Orthorhombic Cs2TlPO4 from first principles

This crystal was modelled from K2TlPO4 (Imm2; itself a constructed crystal) by replacing K by Cs.

How was it computed?
We optimised the atoms and lattice with plane-wave HSE06 in VASP, keeping the symmetry. We then ran G0W0@r2SCAN (VASP) on the result. For comparison we relaxed it with r2SCAN (VASP).

Computing times, on virtual CPUs of a shared Intel Xeon server
Method | k-points | One run
HSE06 (VASP) | 3×3×3 | 5 min on 4 CPUs
r2SCAN (VASP) | 6×6×6 | 6.6 min on 1 CPU
SCAN (VASP) | 6×6×6 | 3.5 min on 4 CPUs
MGGAC (VASP) | 6×6×6 | 4.9 min on 1 CPU
RS-DDH (VASP) | 3×3×3 | 4.2 min on 6 CPUs
G0W0@r2SCAN (VASP) | 4×4×4 | 56 min on 16 CPUs
QSGW (VASP) | 2×2×2 | 67 min on 8 CPUs
G0W0+BSE (VASP) | 5×5×5 | 15 min on 16 CPUs
One run is the wall time to compute the 8-atom cell from scratch, at fixed geometry with those k-points, plus any analysis of its bands, orbitals and charges, which differs between methods. One run of RS-DDH (VASP) leaves out the run for its permittivity. Semilocal runs correct the energies, forces and stresses of HSE06 (VASP) for a coarse k-mesh, and a single run's time leaves them out. The time of a method with +BSE in its name includes its semilocal bands and screening, but not the run whose gap it borrows.

A machine-learned potential finds that this structure, once disturbed, distorts and gains at least 6 meV per atom. The G0W0@r2SCAN gap is rough, as its basis and k-mesh aren't fully converged. Spin-orbit coupling is left out of the properties listed below, though the crystal holds Tl. The formation energy's elemental references include orthorhombic P. Optical values are for the mean permittivity over polarisations, from direct transitions, broadened by 0.1 eV or more, and lack excitons, local fields and phonons. They have a k-mesh of their own (10×10×10), which can leave them a few per cent off. For G0W0@r2SCAN they come from the transitions of r2SCAN, all moved by the difference between the direct gaps, which can jump by a few tenths of an eV where that gap changes its k-point or its bands. For HSE06 they come from its own bands, often on a coarser mesh. The onset of absorption is not the band gap. In tests on known crystals, it was typically 23% too low in PBEsol and 8% too low in r2SCAN, but 9% too high with the hybrid HSE06. The HSE06 k-mesh is coarse, which can put its gap about 0.05 eV off.

Where are the atoms?
The crystal is orthorhombic (Imm2). Its primitive cell in POSCAR format:
Cs2TlPO4
1.0
4.4851 2.9976 3.2647
-4.4851 -2.9976 3.2647
4.4851 -2.9976 -3.2647
O P Cs Tl
4 1 2 1
Direct
0.7952 0.0849 0.2896
0.7952 0.5056 0.7104
0.9238 0.5663 0.3575
0.2088 0.5663 0.6425
0.9364 0.4364 0.5
0.2503 0.0071 0.2432
0.7639 0.0071 0.7568
0.5378 0.5378 0

What does the calculation predict?
Band gap (eV): HSE06 gives 4.82, G0W0@r2SCAN gives 5.46, r2SCAN gives 4.06
Formation energy (eV/atom): HSE06 gives −2.023, r2SCAN gives −2.145
Volume per atom (Å³): HSE06 gives 21.95, r2SCAN gives 21.42
Onset of strong absorption (10 per μm), in eV: HSE06 gives 5.04, G0W0@r2SCAN gives 5.62, r2SCAN gives 4.27

In HSE06 the gap is indirect. QSGW tends to overestimate gaps. The self-consistent QSGW in the program VASP gives a band gap of 6.82 eV. Excitons were added by the Bethe-Salpeter equation (G0W0+BSE, in VASP), on PBEsol bands moved rigidly to the gap of G0W0@r2SCAN. In tests, such excitons' binding energies lay up to 35% above those of published calculations. The ions are held still. In a polar crystal their screening weakens the real binding, at times severalfold if it is well under 1 eV. The equation's k-mesh and limited bands can put its refractive index 5% off, or 10% near the absorption edge. Too narrow a borrowed gap puts the excitons too low by as much, and an index too high. In G0W0+BSE, the lowest direct exciton's binding energy is 0.96 eV, the lowest bright exciton's energy is 4.57 eV, the onset of strong absorption is 4.43 eV and the mean refractive index at 589 nm is 1.86. The binding energy counts from the smallest direct gap, and that exciton is bright.

What is known of its stability?
At 0 K, PBEsol in the program VASP finds a vibration that is very soft or unstable.